Relaxed surfaces of Ti2FeRu3Rh2B2 (Pbam)

Miller indices refer to the conventional cell with roughly a = 9.1 Å, b = 9.1 Å, c = 3.0 Å. A slab's termination, or an adsorbate's site, needn't be the most stable one. Unless it was free, the lattice is the bulk crystal's, which may come from another functional.

A (001) slab (24 B, 12 Fe, 24 Rh, 36 Ru and 24 Ti atoms), relaxed in r2SCAN with the first 60 atoms held:
120
Lattice="12.9081 0 0 -0.2193 12.9247 0 0 0 22.1452" pbc="T T F"
Fe 0 0 6.083
Fe 6.454 0 6.086
Fe -0.11 6.462 6.086
Fe 6.344 6.462 6.083
B 3.238 1.593 6.21
B 11.266 3.182 6.224
B 7.987 3.28 6.224
B 3.107 4.869 6.21
B 9.582 8.056 6.21
B 4.702 9.645 6.224
B 1.423 9.742 6.224
B 9.451 11.331 6.21
Ti 9.662 1.024 6.273
Ti 0.98 3.248 6.273
Ti 5.364 3.215 6.273
Ti 9.59 5.438 6.273
Ti 3.099 7.487 6.273
Ti 7.325 9.71 6.273
Ti 11.709 9.677 6.273
Ti 3.026 11.9 6.273
Rh 1.818 0.91 7.524
Ru 4.6 0.897 7.516
Rh 7.331 1.836 7.527
Ru 11.978 1.831 7.521
Ru 7.274 4.632 7.521
Rh 11.922 4.627 7.527
Ru 1.745 5.565 7.516
Rh 4.527 5.552 7.524
Rh 8.162 7.372 7.524
Ru 10.944 7.36 7.516
Rh 0.767 8.298 7.527
Ru 5.415 8.293 7.521
Ru 0.71 11.094 7.521
Rh 5.358 11.089 7.527
Ru 8.089 12.027 7.516
Rh 10.871 12.015 7.524
Ru 3.172 3.231 7.583
Ru 9.626 3.231 7.585
Ru 3.063 9.693 7.585
Ru 9.517 9.693 7.583
Fe 0 0 9.078
Fe 6.454 0 9.078
Ti 9.687 0.967 9.078
B 3.249 1.618 9.078
Ti 5.432 3.206 9.078
B 11.237 3.181 9.078
Ti 0.912 3.257 9.078
B 8.015 3.281 9.078
B 3.096 4.844 9.078
Ti 9.566 5.495 9.078
Fe -0.11 6.462 9.078
Fe 6.344 6.462 9.078
Ti 3.123 7.43 9.078
B 9.593 8.081 9.078
B 4.674 9.643 9.078
B 1.451 9.744 9.078
Ti 7.257 9.719 9.078
Ti 11.777 9.668 9.078
B 9.44 11.306 9.078
Ti 3.002 11.957 9.078
Rh 1.836 0.9 10.501
Ru 4.588 0.879 10.502
Ru 11.993 1.85 10.504
Rh 7.324 1.854 10.503
Ru 3.172 3.231 10.518
Ru 9.626 3.231 10.519
Ru 7.26 4.613 10.504
Rh 11.928 4.608 10.503
Ru 1.756 5.583 10.502
Rh 4.509 5.562 10.501
Ru 10.933 7.341 10.502
Rh 8.18 7.362 10.501
Rh 0.76 8.316 10.503
Ru 5.429 8.312 10.504
Ru 3.063 9.693 10.519
Ru 9.517 9.693 10.518
Ru 0.696 11.075 10.504
Rh 5.365 11.071 10.503
Ru 8.1 12.046 10.502
Rh 10.853 12.025 10.501
Fe 0 0 11.992
Fe 6.454 0 11.988
B 3.23 1.62 12.043
B 11.239 3.195 12.044
B 8.014 3.268 12.044
B 3.114 4.842 12.043
Fe -0.11 6.462 11.988
Fe 6.344 6.462 11.992
B 9.574 8.082 12.043
B 1.45 9.73 12.044
B 4.675 9.657 12.044
B 9.459 11.305 12.043
Ti 9.699 0.972 12.174
Ti 5.426 3.208 12.175
Ti 0.918 3.254 12.175
Ti 9.553 5.49 12.174
Ti 3.136 7.435 12.174
Ti 7.263 9.716 12.175
Ti 11.771 9.671 12.175
Ti 2.99 11.952 12.174
Ru 4.622 0.872 13.333
Ru 12.007 1.813 13.335
Ru 7.245 4.649 13.335
Ru 1.723 5.59 13.333
Ru 10.966 7.335 13.333
Ru 5.444 8.276 13.335
Ru 0.682 11.111 13.335
Ru 8.067 12.052 13.333
Rh 1.802 0.894 13.365
Rh 7.312 1.817 13.352
Ru 3.172 3.231 13.367
Ru 9.626 3.231 13.363
Rh 11.94 4.646 13.352
Rh 4.543 5.568 13.365
Rh 8.146 7.357 13.365
Rh 0.749 8.279 13.352
Ru 3.063 9.693 13.363
Ru 9.517 9.693 13.367
Rh 5.377 11.108 13.352
Rh 10.887 12.03 13.365

A (001) slab with H added as an adsorbate (24 B, 12 Fe, 1 H, 24 Rh, 36 Ru and 24 Ti atoms, net moment 0.3 μB), relaxed in r2SCAN with the first 60 atoms held:
121
Lattice="12.9081 0 0 -0.2193 12.9247 0 0 0 22.1452" pbc="T T F"
Rh 1.8 0.893 6.23
Rh 7.311 1.816 6.244
Ru 3.172 3.231 6.229
Ru 9.626 3.231 6.235
Rh 11.941 4.647 6.244
Rh 4.545 5.57 6.23
Rh 8.144 7.355 6.23
Rh 0.748 8.278 6.244
Ru 3.063 9.693 6.235
Ru 9.517 9.693 6.229
Rh 5.378 11.109 6.244
Rh 10.889 12.032 6.23
Ru 4.622 0.871 6.267
Ru 12.008 1.814 6.265
Ru 7.244 4.648 6.265
Ru 1.722 5.591 6.267
Ru 10.967 7.333 6.267
Ru 5.445 8.277 6.265
Ru 0.68 11.11 6.265
Ru 8.067 12.054 6.267
Ti 9.698 0.974 7.44
Ti 5.425 3.207 7.438
Ti 0.92 3.256 7.438
Ti 9.555 5.488 7.44
Ti 3.134 7.437 7.44
Ti 7.264 9.718 7.438
Ti 11.769 9.669 7.438
Ti 2.991 11.95 7.44
Fe 0 0 7.614
Fe 6.454 0 7.617
B 3.224 1.623 7.554
B 11.236 3.2 7.555
B 8.016 3.262 7.555
B 3.12 4.84 7.554
Fe -0.11 6.462 7.617
Fe 6.344 6.462 7.614
B 9.569 8.085 7.554
B 1.452 9.725 7.555
B 4.673 9.662 7.555
B 9.465 11.302 7.554
Rh 1.834 0.904 9.078
Ru 4.584 0.884 9.078
Rh 7.326 1.851 9.078
Ru 11.995 1.858 9.078
Ru 3.172 3.231 9.078
Ru 9.626 3.231 9.078
Ru 7.258 4.604 9.078
Rh 11.926 4.611 9.078
Ru 1.761 5.579 9.078
Rh 4.51 5.559 9.078
Ru 10.928 7.346 9.078
Rh 8.178 7.366 9.078
Rh 0.763 8.313 9.078
Ru 5.431 8.32 9.078
Ru 3.063 9.693 9.078
Ru 9.517 9.693 9.078
Ru 0.694 11.067 9.078
Rh 5.363 11.074 9.078
Ru 8.105 12.041 9.078
Rh 10.855 12.021 9.078
Fe 0.008 0.005 10.513
Fe 6.438 0.008 10.518
Ti 9.676 0.972 10.481
B 3.242 1.602 10.545
Ti 0.926 3.221 10.48
Ti 5.42 3.199 10.482
B 11.25 3.184 10.533
B 8.004 3.279 10.532
B 3.102 4.842 10.535
Ti 9.575 5.492 10.474
Fe -0.108 6.461 10.508
Fe 6.343 6.461 10.505
Ti 3.113 7.43 10.474
B 9.585 8.074 10.532
B 4.683 9.646 10.532
B 1.443 9.742 10.532
Ti 7.257 9.709 10.478
Ti 11.777 9.693 10.479
B 9.447 11.319 10.535
Ti 3.013 11.97 10.476
Ru 3.171 3.217 12.019
Ru 9.627 3.235 12.014
Ru 3.062 9.698 12.016
Ru 9.517 9.696 12.02
Rh 1.833 0.901 12.08
Ru 4.573 0.896 12.12
Rh 7.322 1.837 12.083
Ru 11.984 1.831 12.091
Ru 7.269 4.635 12.085
Rh 11.933 4.627 12.077
Ru 1.743 5.564 12.092
Rh 4.525 5.557 12.081
Rh 8.16 7.369 12.08
Ru 10.947 7.357 12.089
Rh 0.763 8.296 12.074
Ru 5.416 8.29 12.085
Ru 0.711 11.097 12.09
Rh 5.36 11.091 12.08
Ru 8.081 12.034 12.092
Rh 10.874 12.025 12.087
Ti 9.659 1.028 13.316
Ti 5.372 3.232 13.306
Ti 0.984 3.271 13.326
Ti 9.593 5.438 13.315
Ti 3.096 7.478 13.312
Ti 7.325 9.717 13.315
Ti 11.708 9.675 13.316
Ti 3.047 11.888 13.318
B 11.264 3.185 13.375
B 7.991 3.282 13.374
B 3.107 4.822 13.383
B 9.582 8.057 13.386
B 4.701 9.642 13.376
B 1.42 9.738 13.374
B 9.447 11.338 13.387
Fe 0.028 0.017 13.516
Fe 6.412 0.017 13.521
Fe -0.106 6.463 13.52
Fe 6.34 6.466 13.518
B 3.187 1.625 13.594
H 3.059 1.703 14.806

A (001) slab (24 B, 12 Fe, 24 Rh, 36 Ru and 24 Ti atoms), relaxed in r2SCAN with the first 60 atoms held:
120
Lattice="12.9081 0 0 -0.2193 12.9247 0 0 0 22.1452" pbc="T T F"
Rh 1.8 0.893 6.23
Rh 7.311 1.816 6.244
Ru 3.172 3.231 6.229
Ru 9.626 3.231 6.235
Rh 11.941 4.647 6.244
Rh 4.545 5.57 6.23
Rh 8.144 7.355 6.23
Rh 0.748 8.278 6.244
Ru 3.063 9.693 6.235
Ru 9.517 9.693 6.229
Rh 5.378 11.109 6.244
Rh 10.889 12.032 6.23
Ru 4.622 0.871 6.267
Ru 12.008 1.814 6.265
Ru 7.244 4.648 6.265
Ru 1.722 5.591 6.267
Ru 10.967 7.333 6.267
Ru 5.445 8.277 6.265
Ru 0.68 11.11 6.265
Ru 8.067 12.054 6.267
Ti 9.698 0.974 7.44
Ti 5.425 3.207 7.438
Ti 0.92 3.256 7.438
Ti 9.555 5.488 7.44
Ti 3.134 7.437 7.44
Ti 7.264 9.718 7.438
Ti 11.769 9.669 7.438
Ti 2.991 11.95 7.44
Fe 0 0 7.614
Fe 6.454 0 7.617
B 3.224 1.623 7.554
B 11.236 3.2 7.555
B 8.016 3.262 7.555
B 3.12 4.84 7.554
Fe -0.11 6.462 7.617
Fe 6.344 6.462 7.614
B 9.569 8.085 7.554
B 1.452 9.725 7.555
B 4.673 9.662 7.555
B 9.465 11.302 7.554
Rh 1.834 0.904 9.078
Ru 4.584 0.884 9.078
Rh 7.326 1.851 9.078
Ru 11.995 1.858 9.078
Ru 3.172 3.231 9.078
Ru 9.626 3.231 9.078
Ru 7.258 4.604 9.078
Rh 11.926 4.611 9.078
Ru 1.761 5.579 9.078
Rh 4.51 5.559 9.078
Ru 10.928 7.346 9.078
Rh 8.178 7.366 9.078
Rh 0.763 8.313 9.078
Ru 5.431 8.32 9.078
Ru 3.063 9.693 9.078
Ru 9.517 9.693 9.078
Ru 0.694 11.067 9.078
Rh 5.363 11.074 9.078
Ru 8.105 12.041 9.078
Rh 10.855 12.021 9.078
Fe 0 0 10.506
Fe 6.454 0 10.508
Ti 9.678 0.972 10.477
B 3.239 1.609 10.533
Ti 0.914 3.24 10.477
Ti 5.431 3.222 10.476
B 11.248 3.183 10.534
B 8.006 3.28 10.534
B 3.105 4.853 10.533
Ti 9.575 5.491 10.477
Fe -0.11 6.462 10.508
Fe 6.345 6.462 10.506
Ti 3.114 7.434 10.477
B 9.584 8.072 10.533
B 4.684 9.645 10.533
B 1.442 9.742 10.533
Ti 7.259 9.703 10.477
Ti 11.775 9.684 10.477
B 9.449 11.316 10.533
Ti 3.011 11.953 10.478
Ru 3.173 3.23 12.02
Ru 9.627 3.231 12.017
Ru 3.063 9.693 12.018
Ru 9.517 9.693 12.019
Rh 1.816 0.904 12.083
Ru 4.6 0.895 12.092
Rh 7.324 1.835 12.078
Ru 11.981 1.827 12.089
Ru 7.271 4.635 12.089
Rh 11.929 4.627 12.079
Ru 1.743 5.568 12.09
Rh 4.53 5.558 12.083
Rh 8.16 7.366 12.082
Ru 10.946 7.356 12.09
Rh 0.762 8.297 12.078
Ru 5.419 8.29 12.088
Ru 0.708 11.097 12.09
Rh 5.365 11.089 12.077
Ru 8.087 12.031 12.09
Rh 10.874 12.021 12.083
Ti 9.658 1.026 13.317
Ti 5.361 3.21 13.319
Ti 0.984 3.25 13.319
Ti 9.596 5.436 13.318
Ti 3.095 7.488 13.317
Ti 7.327 9.714 13.318
Ti 11.707 9.672 13.318
Ti 3.033 11.899 13.318
B 3.237 1.594 13.39
B 11.267 3.183 13.376
B 7.987 3.28 13.376
B 3.108 4.87 13.388
B 9.582 8.055 13.388
B 4.703 9.644 13.376
B 1.424 9.742 13.376
B 9.452 11.331 13.388
Fe 0 0 13.524
Fe 6.453 0 13.52
Fe -0.109 6.463 13.521
Fe 6.345 6.463 13.524
